Relaxed point defects in Ca3Si2O7 (P21/c)

Each is one defect in a periodic cell, named by the atoms that it adds and removes. Nearby atoms may have rearranged, and its site needn't be the most stable one. Unless it was free, the lattice is the bulk crystal's, which may come from another functional.

One interstitial Fe atom (Ca24FeO56Si16, charge +2, atomic moments summing to 3.9 μB), loosely relaxed in r2SCAN:
97
Lattice="5.2063 0 -9.1866 7.8582 -8.89 0.0058 -7.8582 -8.89 -0.0058" pbc="T T T"
Ca 7.452 -12.723 -9.067
Ca 7.581 -3.88 -9.061
O 4.629 -6.496 -8.98
O 5.256 -14.739 -8.522
O 1.182 -7.849 -8.474
Si 4.618 -11.331 -8.389
O 4.455 -9.702 -8.358
Si 4.561 -2.567 -8.37
O 4.478 -0.963 -8.359
O 8.317 -7.982 -8.331
O 3.247 -11.987 -7.857
O 9.057 -5.335 -7.839
O 1.205 -5.234 -7.782
Ca 9.991 -9.69 -7.685
O 3.23 -3.154 -7.698
Ca -2.066 -8.22 -7.643
Ca 6.024 -8.236 -7.631
O 0.426 -11.183 -7.492
O 8.279 -11.16 -7.479
Ca 2.204 -9.859 -7.541
O 5.85 -3.139 -7.468
O 5.802 -11.87 -7.35
Si 8.584 -6.778 -7.295
Si 0.882 -6.732 -7.308
O -0.55 -6.887 -6.58
Si -0.848 -11.275 -6.501
Si 7.049 -11.214 -6.43
O 9.753 -7.498 -6.32
O 7.293 -6.683 -6.318
Ca 5.629 -14.129 -6.122
Ca 1.82 -12.695 -6.122
O 1.872 -7.358 -6.106
O -1.332 -9.827 -5.997
O 4.518 -7.552 -6.02
Ca 1.828 -3.731 -6.015
O 6.634 -9.756 -5.871
O -3.379 -7.678 -5.922
Ca 5.629 -5.203 -5.886
O 3.315 -14.248 -5.522
Si 3.153 -15.845 -5.373
O -0.566 -12.44 -5.43
O 7.325 -12.427 -5.4
O 2.581 -10.367 -5.272
Si 3.241 -6.896 -5.283
O 3.34 -5.284 -5.319
O 2.478 -1.447 -5.139
Ca 0.164 -8.406 -4.81
Ca 8.148 -8.346 -4.655
Ca -3.135 -9.5 -4.561
Ca 4.773 -9.319 -4.489
O 2.765 -16.251 -3.839
Si 2.018 -10.812 -3.81
O 3.093 -7.43 -3.76
O -2.314 -5.373 -3.83
O 1.855 -12.422 -3.721
O 5.671 -5.299 -3.667
Si 1.996 -1.884 -3.643
O 0.581 -10.178 -3.496
O 1.847 -3.488 -3.526
O -1.591 -8.063 -3.425
Ca -0.479 -12.53 -3.157
O 8.479 -10.072 -3.193
O 6.37 -7.948 -3.24
Ca 3.331 -13.96 -3.053
Ca -0.512 -3.59 -3.13
O -2.215 -11.004 -2.966
O 5.609 -10.968 -2.983
Si -1.819 -6.567 -2.895
Ca 3.371 -5.084 -2.893
O 3.116 -10.263 -2.691
O -4.674 -10.21 -2.602
Si 6.021 -6.492 -2.643
O -0.359 -5.97 -2.355
O -0.481 -14.712 -1.909
Si 4.421 -10.95 -1.89
Si -3.348 -10.895 -1.822
Ca -0.642 -9.679 -1.72
Ca -4.876 -8.026 -1.552
O -2.833 -6.632 -1.585
Ca 7.027 -9.514 -1.536
O 4.885 -6.515 -1.492
Ca 3.186 -8.082 -1.425
O 4.018 -12.415 -1.338
O 2.059 -14.604 -1.189
O -3.73 -12.342 -1.224
O 0.879 -8.116 -1.185
Si 0.514 -6.555 -1.07
O 1.858 -5.69 -1.027
O 0.776 -16.844 -0.803
Si 0.625 -15.224 -0.782
O 4.75 -9.813 -0.796
O -2.951 -9.677 -0.805
O -0.127 -11.825 -0.685
O -0.443 -3.156 -0.688
Fe -2.136 -7.713 -0.095
Ca -2.297 -4.722 -0.112
Ca -2.146 -13.836 -0.005

One interstitial Fe atom (Ca24FeO56Si16, charge +4, atomic moments summing to 3.8 μB), relaxed in r2SCAN:
97
Lattice="5.2063 0 -9.1866 7.8582 -8.89 0.0058 -7.8582 -8.89 -0.0058" pbc="T T T"
Ca 7.44 -3.865 -9.171
Ca 3.188 -5.683 -8.975
Fe 9.377 -12.184 -8.772
O 5.503 -14.771 -8.597
O 0.314 -7.804 -8.459
O 5.442 -5.917 -8.495
Si 4.551 -11.363 -8.388
O 8.392 -7.995 -8.355
Si 4.62 -2.58 -8.403
O 4.429 -9.767 -8.299
O 4.256 -1.002 -8.322
O 0.964 -5.056 -8.086
O 3.229 -3.421 -7.995
O 3.243 -12.095 -7.852
O 8.984 -5.319 -7.893
Ca 2.101 -9.644 -7.791
Ca -1.908 -8.282 -7.691
Ca 5.997 -8.224 -7.651
O 0.354 -11.146 -7.582
O 5.89 -11.892 -7.498
Ca 10.015 -9.505 -7.465
Si 0.71 -6.617 -7.464
O 8.46 -11.323 -7.43
Si 8.6 -6.769 -7.314
O 5.72 -3.037 -7.252
O 2.26 -7.102 -7.027
Si 7.071 -11.296 -6.485
Si -0.815 -11.214 -6.462
O 9.855 -7.435 -6.401
Ca 1.826 -12.626 -6.239
O 7.392 -6.781 -6.247
O -0.269 -6.592 -6.201
O 4.592 -16.418 -6.014
Ca 5.674 -14.169 -6.033
O 6.783 -9.797 -6.012
Ca 5.75 -5.244 -6.049
O -1.231 -9.751 -5.921
O 4.57 -7.629 -5.937
Ca 1.798 -3.857 -5.878
Si 3.186 -6.878 -5.616
O 3.45 -5.276 -5.549
Si 3.221 -15.813 -5.416
O 3.258 -14.196 -5.369
O -0.414 -12.372 -5.399
O 7.293 -12.449 -5.404
O 2.428 -1.515 -5.262
O 2.546 -10.521 -5.209
Ca 0.309 -8.341 -4.686
Ca 4.938 -9.397 -4.58
Ca 8.248 -8.304 -4.649
Ca -3.083 -9.343 -4.514
O 2.41 -7.368 -4.288
O 2.899 -16.429 -3.943
O -2.158 -5.42 -3.751
O 5.711 -5.357 -3.782
Si 1.958 -1.928 -3.743
Si 2.211 -10.569 -3.639
O 1.814 -3.54 -3.626
O 8.42 -10.147 -3.326
O -1.421 -8.021 -3.292
O 6.397 -8.023 -3.296
Ca -0.67 -12.48 -3.156
O 0.707 -10.255 -3.24
Ca 3.38 -5.114 -3.094
Ca -0.524 -3.703 -3.066
Ca 3.466 -14.204 -3.021
O -2.253 -10.95 -3.018
O 5.563 -11.079 -2.856
O 2.768 -11.978 -2.844
O 3.409 -9.753 -2.785
O -4.731 -10.285 -2.709
Si -1.826 -6.587 -2.693
Si 5.965 -6.568 -2.749
Si 4.154 -11.23 -2.102
Si -3.429 -10.971 -1.903
O -0.679 -14.783 -1.822
O -0.607 -5.855 -1.796
O 4.727 -6.624 -1.716
Ca 7.076 -9.658 -1.618
Ca -0.8 -9.543 -1.572
O -3.021 -6.728 -1.604
O 1.876 -14.745 -1.543
Ca -4.831 -8.167 -1.521
O -3.772 -12.453 -1.371
Ca 2.972 -7.959 -1.422
O 2.004 -5.719 -1.346
O 4.441 -12.804 -1.216
O 0.648 -16.999 -0.897
Si 0.546 -15.405 -0.901
O 0.723 -7.981 -0.89
O -3.12 -9.811 -0.829
Si 0.641 -6.369 -0.827
O -0.318 -11.867 -0.732
O -0.019 -2.956 -0.677
O 4.061 -10.612 -0.52
Ca 1.603 -12.968 -0.229
Ca -2.291 -13.844 -0.148

One interstitial Fe atom (Ca24FeO56Si16, atomic moments summing to 3.5 μB), loosely relaxed in r2SCAN:
97
Lattice="5.2063 0 -9.1866 7.8582 -8.89 0.0058 -7.8582 -8.89 -0.0058" pbc="T T T"
Ca 7.411 -12.841 -9.083
Fe 3.391 -7.287 -9.111
Ca 7.61 -3.941 -9.05
O 5.116 -5.951 -8.744
O 5.325 -14.812 -8.591
Si 4.645 -11.506 -8.372
Si 4.593 -2.485 -8.354
O 4.602 -9.909 -8.297
O 0.452 -7.969 -8.328
O 8.35 -8.003 -8.32
O 4.51 -0.88 -8.319
O 3.26 -12.128 -7.851
O 9.065 -5.368 -7.829
O 1.129 -5.308 -7.812
Ca 2.248 -9.675 -7.694
Ca 10.005 -9.706 -7.675
Ca -1.874 -8.196 -7.666
Ca 5.976 -8.247 -7.67
O 3.26 -3.078 -7.671
O 0.478 -11.18 -7.503
O 8.264 -11.205 -7.532
O 5.884 -3.068 -7.476
O 5.833 -12.052 -7.33
Si 0.744 -6.784 -7.269
Si 8.605 -6.81 -7.27
Si 7.052 -11.273 -6.463
Si -0.79 -11.249 -6.503
O 9.79 -7.515 -6.305
O -0.538 -6.747 -6.261
O 7.328 -6.745 -6.279
O 1.882 -7.481 -6.232
Ca 1.851 -12.652 -6.125
Ca 1.803 -3.783 -6.066
Ca 5.633 -14.153 -6.046
O -3.322 -7.64 -5.973
O 4.548 -7.613 -5.968
Ca 5.618 -5.255 -6.035
O -1.259 -9.813 -5.942
O 6.618 -9.819 -5.913
O 3.304 -14.257 -5.467
O -0.538 -12.447 -5.454
Si 3.202 -15.865 -5.37
O 7.368 -12.426 -5.385
Si 3.204 -6.964 -5.364
O 3.314 -5.353 -5.44
O 2.525 -10.347 -5.236
O 2.396 -1.406 -5.197
Ca 0.238 -8.379 -4.706
Ca 8.161 -8.442 -4.694
Ca -3.097 -9.411 -4.524
Ca 4.76 -9.381 -4.522
O 2.902 -16.337 -3.84
Si 1.989 -10.794 -3.762
O 2.954 -7.455 -3.831
O 5.676 -5.353 -3.771
O -2.262 -5.344 -3.769
O 1.86 -12.407 -3.687
Si 1.978 -1.919 -3.707
O 1.871 -3.528 -3.639
O 0.571 -10.162 -3.35
O -1.558 -8.013 -3.324
O 6.386 -7.997 -3.306
Ca -0.485 -12.515 -3.167
O 8.438 -10.175 -3.222
Ca -0.506 -3.583 -3.131
Ca 3.366 -13.975 -3.041
O -2.217 -11.016 -2.989
O 5.574 -10.998 -2.988
Ca 3.39 -5.125 -3.009
Si -1.788 -6.515 -2.773
O -4.688 -10.277 -2.678
O 3.113 -10.231 -2.667
Si 6.034 -6.532 -2.734
O -0.336 -5.875 -2.234
O -0.492 -14.738 -1.973
Si -3.39 -10.995 -1.876
Si 4.405 -10.94 -1.873
O 4.9 -6.574 -1.581
Ca -0.751 -9.589 -1.546
Ca 7.031 -9.532 -1.542
O -2.855 -6.513 -1.521
Ca -4.732 -8.065 -1.431
Ca 3.147 -8.054 -1.428
O 2.053 -14.641 -1.291
O -3.745 -12.467 -1.322
O 3.985 -12.392 -1.31
O 2.056 -5.704 -1.208
O 0.833 -8.01 -0.991
Si 0.624 -6.399 -0.969
O 0.769 -16.895 -0.942
Si 0.638 -15.287 -0.878
O -3.073 -9.845 -0.8
O 4.769 -9.802 -0.793
O -0.145 -11.994 -0.685
O -0.445 -3.029 -0.694
Ca -2.135 -13.91 -0.062
Ca -2.286 -4.656 -0.067

One interstitial Fe atom (Ca24FeO56Si16, charge -2, atomic moments summing to 2.1 μB), loosely relaxed in r2SCAN:
97
Lattice="5.2063 0 -9.1866 7.8582 -8.89 0.0058 -7.8582 -8.89 -0.0058" pbc="T T T"
Ca 7.492 -4.04 -9.079
Ca 3.211 -14.003 -8.955
Fe 6.926 -14.467 -8.891
O 5.665 -5.817 -8.352
Si 4.644 -2.539 -8.398
O 4.487 -0.914 -8.372
O 0.393 -8.076 -8.326
O 8.31 -7.99 -8.338
Si 4.526 -11.325 -8.196
O 4.365 -9.718 -8.106
O 3.205 -3.194 -8.068
O 5.236 -14.761 -8.047
O 1.051 -5.43 -7.859
Ca -1.952 -8.092 -7.753
O 9.051 -5.398 -7.787
O 3.172 -12.038 -7.708
Ca 2.017 -9.776 -7.672
Ca 10.009 -9.705 -7.745
O 0.308 -11.308 -7.566
O 8.273 -11.199 -7.586
Ca 6.023 -8.208 -7.547
Si 0.737 -6.899 -7.261
O 5.742 -11.815 -7.189
Si 8.642 -6.859 -7.237
O 5.658 -3.031 -7.176
O 2.117 -7.541 -6.566
Si -0.844 -11.278 -6.432
Si 7.114 -11.224 -6.45
O 9.937 -7.563 -6.414
Ca 1.856 -3.795 -6.217
O -0.353 -6.822 -6.08
O 7.464 -6.791 -6.137
Ca 5.756 -14.128 -5.964
Ca 1.763 -12.738 -6.03
Ca 5.704 -5.289 -5.996
O -1.152 -9.811 -5.853
O 6.8 -9.745 -5.909
O -3.175 -7.702 -5.928
O 4.632 -7.608 -5.817
O 3.341 -5.37 -5.549
Si 3.318 -15.953 -5.406
O 3.346 -14.333 -5.404
O -0.517 -12.459 -5.371
O 7.447 -12.394 -5.392
Si 3.2 -6.979 -5.436
O 2.653 -1.599 -5.359
O 2.031 -10.256 -5.315
Ca 0.405 -8.42 -4.617
Ca -2.991 -9.443 -4.491
Ca 5.148 -9.342 -4.484
Ca 8.431 -7.966 -4.304
O 2.634 -7.396 -3.972
O 3.03 -16.592 -3.938
Si 2.103 -1.945 -3.865
Si 2.035 -10.697 -3.762
O 5.637 -5.414 -3.706
O -2.037 -5.335 -3.678
O 1.901 -3.549 -3.746
O 1.881 -12.286 -3.623
O 8.62 -10.098 -3.383
O 0.969 -14.864 -3.208
O -1.405 -7.987 -3.172
Ca -0.438 -12.781 -3.109
O 3.49 -10.241 -3.091
O 6.367 -7.989 -3.144
Ca -0.326 -3.697 -3.081
Ca 3.185 -14.092 -3.033
Ca 3.343 -5.145 -3.049
O -2.067 -11.079 -2.908
O 5.913 -10.999 -2.88
O 0.931 -9.914 -2.895
O -4.556 -10.375 -2.795
Si 5.876 -6.552 -2.577
Si -1.882 -6.545 -2.634
Si 4.566 -10.937 -2.004
Si -3.325 -11.08 -1.883
O -3.199 -6.624 -1.701
Si 0.836 -15.157 -1.571
O -0.861 -14.769 -1.566
Ca 7.239 -9.577 -1.578
O 4.578 -6.641 -1.633
O 4.033 -12.376 -1.529
Ca -4.727 -8.267 -1.469
Ca 2.923 -8.133 -1.503
O -0.792 -5.851 -1.537
O 1.82 -5.696 -1.451
Ca -0.796 -9.553 -1.443
O 0.847 -16.823 -1.333
O -3.779 -12.514 -1.326
O 4.642 -9.809 -0.865
O -3.092 -9.898 -0.797
O 0.658 -7.947 -0.726
Si 0.557 -6.337 -0.694
O 0.094 -2.958 -0.644
O -0.264 -11.719 -0.538
Ca 2.043 -12.028 -0.345
Ca -2.625 -4.925 -0.207

One interstitial Fe atom (Ca24FeO56Si16, charge -4, atomic moments summing to 1.9 μB), loosely relaxed in r2SCAN:
97
Lattice="5.2063 0 -9.1866 7.8582 -8.89 0.0058 -7.8582 -8.89 -0.0058" pbc="T T T"
Ca 7.695 -13.161 -9.1
Ca 7.399 -3.871 -9.143
O 5.694 -14.748 -8.532
O 5.346 -5.817 -8.538
Fe 6.868 -10.988 -8.396
O 0.459 -7.982 -8.417
O 8.354 -7.873 -8.375
Si 4.668 -2.527 -8.329
Si 4.758 -11.102 -8.187
O 4.177 -9.526 -8.212
O 4.505 -0.924 -8.238
Ca 2.03 -9.691 -7.946
O 1.352 -5.469 -7.873
O 3.345 -3.27 -7.852
O 3.424 -11.993 -7.824
O 8.598 -11.334 -7.844
O 9.071 -5.261 -7.83
Ca 9.965 -9.681 -7.718
Ca -1.814 -8.212 -7.664
O 0.409 -11.196 -7.635
Ca 6.032 -8.327 -7.585
Si 0.827 -6.872 -7.3
Si 8.623 -6.714 -7.297
O 5.838 -3.066 -7.273
Si -0.728 -11.25 -6.484
O 2.062 -7.613 -6.459
O 9.824 -7.478 -6.39
O 7.385 -6.702 -6.255
Si 6.409 -11.294 -6.224
O -0.388 -6.773 -6.241
Ca 1.754 -3.694 -6.216
Ca 5.646 -14.056 -6.096
Ca 2.038 -12.534 -6.129
O -3.281 -7.603 -6.068
Ca 5.635 -5.257 -6.051
O -1.134 -9.784 -5.944
O 4.62 -7.63 -5.801
O 6.768 -9.737 -5.717
Si 3.232 -15.868 -5.453
O 3.325 -14.269 -5.491
O 7.387 -12.469 -5.548
O -0.346 -12.431 -5.474
O 4.966 -11.661 -5.489
O 3.296 -5.392 -5.504
Si 3.202 -7.005 -5.388
O 2.421 -1.402 -5.29
O 2.219 -10.246 -5.204
Ca 0.433 -8.459 -4.681
Ca 8.193 -8.402 -4.68
Ca -3.137 -9.397 -4.556
Ca 4.77 -9.599 -4.547
O 2.952 -16.397 -3.947
O 2.669 -7.426 -3.903
O -2.118 -5.406 -3.827
O 5.743 -5.391 -3.78
O 1.836 -3.516 -3.771
Si 2.035 -1.9 -3.768
O 1.892 -12.434 -3.689
Si 1.963 -10.828 -3.704
O -2.565 -11.263 -3.553
O 8.485 -10.159 -3.27
O -1.39 -8.005 -3.296
Ca -0.486 -3.595 -3.284
Ca -0.577 -12.461 -3.224
O 0.581 -10.203 -3.179
O 6.48 -7.97 -3.182
Ca 3.474 -13.962 -3.124
Ca 3.373 -5.046 -3.076
O 5.759 -10.971 -2.827
O 3.248 -10.31 -2.767
O -4.679 -10.255 -2.75
Si -1.802 -6.554 -2.743
Si 6.012 -6.526 -2.668
Si -3.113 -11.133 -1.985
O -0.547 -5.798 -1.901
O -0.613 -14.703 -1.759
Si 4.489 -10.978 -1.828
O -2.998 -6.574 -1.654
O 4.758 -6.541 -1.653
Ca -4.731 -8.154 -1.593
O 2.018 -14.727 -1.538
Ca 7.115 -9.581 -1.536
O 4.201 -12.5 -1.372
O -1.592 -11.739 -1.372
Ca -0.705 -9.563 -1.418
Ca 3.052 -8.12 -1.432
O 3.851 -3.507 -1.383
O 1.999 -5.672 -1.314
O -3.051 -9.721 -1.088
O 0.732 -16.894 -0.884
Si 0.666 -15.282 -0.869
O 0.747 -7.917 -0.877
O 4.788 -9.759 -0.812
Si 0.622 -6.324 -0.824
O -0.039 -2.959 -0.633
Ca -2.277 -13.55 -0.217
Ca -2.094 -4.98 -0.1

One interstitial Fe atom (Ca24FeO56Si16, charge -3, atomic moments summing to 1.4 μB), loosely relaxed in r2SCAN:
97
Lattice="5.2063 0 -9.1866 7.8582 -8.89 0.0058 -7.8582 -8.89 -0.0058" pbc="T T T"
Ca 7.671 -13.143 -9.113
Ca 7.448 -3.888 -9.111
O 5.617 -14.729 -8.57
Si 4.714 -11.286 -8.577
O 5.312 -5.883 -8.563
O 4.268 -9.641 -8.48
O 0.454 -7.998 -8.406
O 8.337 -7.888 -8.382
Si 4.706 -2.554 -8.351
O 4.523 -0.952 -8.252
Fe 6.91 -11.016 -8.207
O 8.663 -11.307 -7.932
O 1.32 -5.469 -7.884
O 3.405 -3.325 -7.855
O 3.406 -12.014 -7.814
Ca 2.157 -9.708 -7.816
O 9.058 -5.277 -7.836
Ca 10.008 -9.638 -7.72
Ca -1.825 -8.21 -7.684
O 0.465 -11.199 -7.584
Ca 5.995 -8.396 -7.623
Si 0.796 -6.87 -7.303
Si 8.593 -6.726 -7.303
O 5.892 -3.083 -7.302
Si -0.706 -11.253 -6.468
O 2.025 -7.605 -6.442
O 9.779 -7.484 -6.365
O -0.426 -6.764 -6.253
O 7.342 -6.702 -6.278
Ca 1.742 -3.704 -6.263
Si 6.379 -11.296 -6.152
O 4.537 -16.516 -6.095
Ca 5.62 -14.019 -6.109
Ca 2.056 -12.538 -6.123
Ca 5.61 -5.265 -6.088
O -1.149 -9.789 -5.942
O 4.577 -7.667 -5.863
O 6.707 -9.723 -5.665
O 3.305 -14.289 -5.476
O 7.404 -12.445 -5.486
O 4.945 -11.689 -5.462
O 3.285 -5.393 -5.513
Si 3.208 -15.886 -5.447
O -0.378 -12.405 -5.408
Si 3.192 -7.005 -5.4
O 2.487 -1.447 -5.321
O 2.257 -10.229 -5.189
Ca 0.436 -8.441 -4.693
Ca 8.105 -8.34 -4.684
Ca -3.084 -9.374 -4.609
Ca 4.732 -9.597 -4.527
O 2.971 -16.435 -3.94
O 2.694 -7.419 -3.9
O -2.14 -5.381 -3.836
O 5.684 -5.347 -3.781
O 1.851 -3.51 -3.754
Si 1.982 -1.901 -3.839
O 1.886 -12.417 -3.664
Si 1.972 -10.811 -3.694
O -1.435 -7.984 -3.361
O 8.473 -10.124 -3.324
O -2.342 -11.01 -3.184
O 0.594 -10.174 -3.182
O 6.395 -7.96 -3.197
Ca -0.494 -3.614 -3.249
Ca 3.475 -13.941 -3.132
Ca -0.527 -12.461 -3.134
Ca 3.331 -5.1 -3.08
O 5.758 -10.977 -2.818
O -4.736 -10.244 -2.778
Si -1.816 -6.536 -2.772
O 3.231 -10.309 -2.716
Si 5.97 -6.503 -2.687
Si -3.432 -10.954 -1.99
O -0.542 -5.816 -1.937
O -0.616 -14.704 -1.828
Si 4.5 -10.978 -1.81
O -2.991 -6.589 -1.661
Ca -0.843 -9.493 -1.586
Ca -4.764 -8.072 -1.55
O 4.748 -6.501 -1.634
O 2.005 -14.717 -1.543
Ca 7.109 -9.58 -1.549
O 4.192 -12.5 -1.365
O -3.881 -12.387 -1.395
Ca 3.074 -8.103 -1.443
O 1.994 -5.667 -1.3
O -0.909 -11.821 -0.958
O 0.755 -7.948 -0.964
O 0.721 -16.881 -0.909
Si 0.637 -15.269 -0.897
O -3.158 -9.759 -0.948
O 4.801 -9.745 -0.81
Si 0.617 -6.355 -0.849
O 0.015 -2.962 -0.657
Ca -2.23 -13.605 -0.173
Ca -2.101 -5.017 -0.094

One interstitial Fe atom (Ca24FeO56Si16, charge -1, atomic moments summing to 1.1 μB), loosely relaxed in r2SCAN:
97
Lattice="5.2063 0 -9.1866 7.8582 -8.89 0.0058 -7.8582 -8.89 -0.0058" pbc="T T T"
Ca 7.783 -13.273 -9.051
Ca 7.337 -3.904 -9.113
Fe 6.637 -11.073 -8.892
O 5.35 -5.857 -8.559
O 5.701 -14.7 -8.485
O 0.459 -7.967 -8.367
O 8.328 -7.945 -8.408
Si 4.591 -2.486 -8.315
O 4.476 -0.882 -8.253
O 4.208 -9.612 -8.063
Si 4.597 -11.223 -8.026
O 3.151 -12.005 -7.933
O 9.009 -5.315 -7.87
O 3.185 -3.151 -7.913
O 8.225 -11.201 -7.784
Ca 1.989 -9.74 -7.756
Ca 9.949 -9.703 -7.758
O 1.435 -5.479 -7.822
O 0.29 -11.241 -7.584
Ca 5.995 -8.265 -7.634
Ca -1.814 -8.215 -7.641
Si 0.862 -6.872 -7.252
Si 8.614 -6.783 -7.333
O 5.694 -3.061 -7.196
Si 6.853 -11.227 -6.678
O 9.86 -7.5 -6.451
O 5.104 -11.613 -6.378
Si -0.841 -11.259 -6.429
O 2.075 -7.642 -6.405
O 7.396 -6.74 -6.27
Ca 1.84 -12.639 -6.154
O -0.352 -6.738 -6.195
Ca 1.841 -3.785 -6.184
Ca 5.672 -14.102 -6.108
O -3.249 -7.594 -6.01
Ca 5.675 -5.292 -5.981
O -1.181 -9.781 -5.879
O 6.872 -9.745 -5.944
O 7.397 -12.469 -5.711
O 4.64 -7.685 -5.737
Si 3.23 -15.862 -5.464
O 3.312 -14.252 -5.518
O 3.347 -5.418 -5.481
O -0.476 -12.419 -5.376
O 2.306 -10.344 -5.253
Si 3.226 -7.035 -5.347
O 2.413 -1.459 -5.345
Ca 4.779 -9.819 -4.861
Ca 8.179 -8.377 -4.709
Ca 0.421 -8.381 -4.614
Ca -3.023 -9.341 -4.521
O 2.906 -16.384 -3.957
O 2.64 -7.404 -3.869
O -2.136 -5.345 -3.827
O 1.86 -3.535 -3.772
Si 1.989 -1.92 -3.845
O 1.854 -12.44 -3.679
Si 1.959 -10.83 -3.737
O 5.743 -5.298 -3.702
Ca -0.483 -3.61 -3.37
O 8.478 -10.17 -3.3
O -1.455 -7.975 -3.295
O 0.61 -10.164 -3.176
O 6.575 -7.894 -3.172
Ca 3.423 -13.986 -3.125
Ca -0.46 -12.461 -3.09
Ca 3.357 -5.118 -3.056
O 5.697 -11.021 -3.017
O -2.207 -10.997 -2.946
O -4.671 -10.259 -2.837
O 3.225 -10.316 -2.789
Si -1.827 -6.506 -2.749
Si 6.035 -6.488 -2.648
Si 4.496 -11 -1.926
Si -3.451 -10.945 -1.918
O -0.539 -5.797 -1.928
O -0.645 -14.616 -1.685
Ca 7.095 -9.558 -1.571
O 4.772 -6.556 -1.64
O -3.013 -6.54 -1.649
O 1.994 -14.709 -1.509
Ca 3.076 -8.11 -1.504
Ca -4.785 -8.038 -1.511
O 4.162 -12.485 -1.387
O -3.886 -12.391 -1.351
Ca -0.855 -9.511 -1.449
O 2.006 -5.695 -1.312
O -3.197 -9.754 -0.867
O 4.797 -9.823 -0.867
O 0.718 -7.958 -0.915
Si 0.622 -6.355 -0.854
O 0.69 -16.857 -0.849
Si 0.636 -15.246 -0.825
O -0.201 -11.571 -0.551
O -0.093 -2.984 -0.593
Ca -2.34 -13.706 -0.129
Ca -2.04 -4.957 -0.111

One interstitial Fe atom (Ca24FeO56Si16, charge +1, atomic moments summing to 3 μB), relaxed in r2SCAN:
97
Lattice="5.2063 0 -9.1866 7.8582 -8.89 0.0058 -7.8582 -8.89 -0.0058" pbc="T T T"
Ca 7.473 -12.926 -9.126
Fe 7.029 -9.951 -9.078
Ca 7.338 -3.974 -9.134
O 5.56 -14.645 -8.497
O 5.353 -5.968 -8.495
O 8.2 -8.084 -8.37
O 0.426 -7.958 -8.397
Si 4.579 -2.566 -8.364
O 4.488 -0.953 -8.31
Si 4.635 -11.269 -8.181
O 3.247 -12.068 -8.063
O 4.335 -9.684 -8.064
O 8.944 -5.416 -7.928
O 1.161 -5.343 -7.882
O 3.161 -3.173 -7.9
O 8.045 -11.108 -7.67
Ca 2.025 -9.686 -7.749
Ca 10.024 -9.743 -7.699
Ca -1.85 -8.247 -7.652
O 0.342 -11.258 -7.642
Ca 5.847 -8.102 -7.452
Si 8.564 -6.872 -7.341
Si 0.765 -6.805 -7.32
O 5.728 -3.106 -7.283
O 5.569 -11.83 -6.923
Si -0.813 -11.288 -6.513
O 2.068 -7.494 -6.511
O 9.886 -7.543 -6.55
Si 7.018 -11.194 -6.384
Ca 1.843 -12.674 -6.224
O -0.417 -6.782 -6.216
O 7.414 -6.771 -6.208
Ca 5.708 -14.165 -6.063
Ca 1.846 -3.803 -6.128
O -3.274 -7.677 -5.957
Ca 5.672 -5.25 -6.002
O -1.183 -9.83 -5.932
O 6.757 -9.72 -5.791
O 4.588 -7.584 -5.702
O 3.35 -14.278 -5.594
Si 3.202 -15.885 -5.495
O -0.46 -12.459 -5.463
O 3.325 -5.346 -5.459
O 7.493 -12.39 -5.424
Si 3.153 -6.953 -5.369
O 2.282 -10.31 -5.342
O 2.353 -1.481 -5.317
Ca 0.406 -8.413 -4.687
Ca 8.303 -8.329 -4.623
Ca -2.988 -9.436 -4.526
Ca 4.92 -9.436 -4.467
O 2.725 -16.331 -4
O 2.583 -7.394 -3.909
O 1.903 -12.436 -3.78
Si 1.994 -10.823 -3.823
O -2.107 -5.369 -3.784
O 5.736 -5.316 -3.75
Si 2.002 -1.923 -3.785
O 1.868 -3.528 -3.665
O -1.475 -8.038 -3.313
Ca -0.416 -12.544 -3.224
O 0.639 -10.192 -3.219
O 8.542 -10.113 -3.192
O 6.466 -7.951 -3.225
Ca 3.395 -14.017 -3.122
Ca -0.443 -3.665 -3.116
Ca 3.35 -5.108 -3.038
O -2.133 -11.093 -2.869
O 5.724 -11.02 -2.903
O -4.582 -10.282 -2.855
O 3.264 -10.295 -2.872
Si -1.856 -6.576 -2.742
Si 6.023 -6.497 -2.695
Si -3.415 -11 -1.88
Si 4.451 -10.998 -1.895
O -0.645 -14.638 -1.756
O -0.586 -5.966 -1.835
O -3.087 -6.597 -1.692
O 4.773 -6.565 -1.672
Ca -0.848 -9.559 -1.554
Ca 3.085 -8.042 -1.581
Ca 7.082 -9.554 -1.524
Ca -4.826 -8.079 -1.513
O 1.964 -14.62 -1.446
O 4.06 -12.468 -1.363
O -3.884 -12.44 -1.323
O 1.969 -5.818 -1.305
O 0.673 -16.824 -0.851
Si 0.613 -15.215 -0.813
O -3.144 -9.797 -0.843
O 4.683 -9.817 -0.815
O 0.759 -8.114 -0.818
Si 0.6 -6.484 -0.79
O -0.168 -3.092 -0.651
O 0.321 -11.451 -0.377
Ca -2.349 -13.884 -0.105
Ca -2.224 -4.994 -0.122
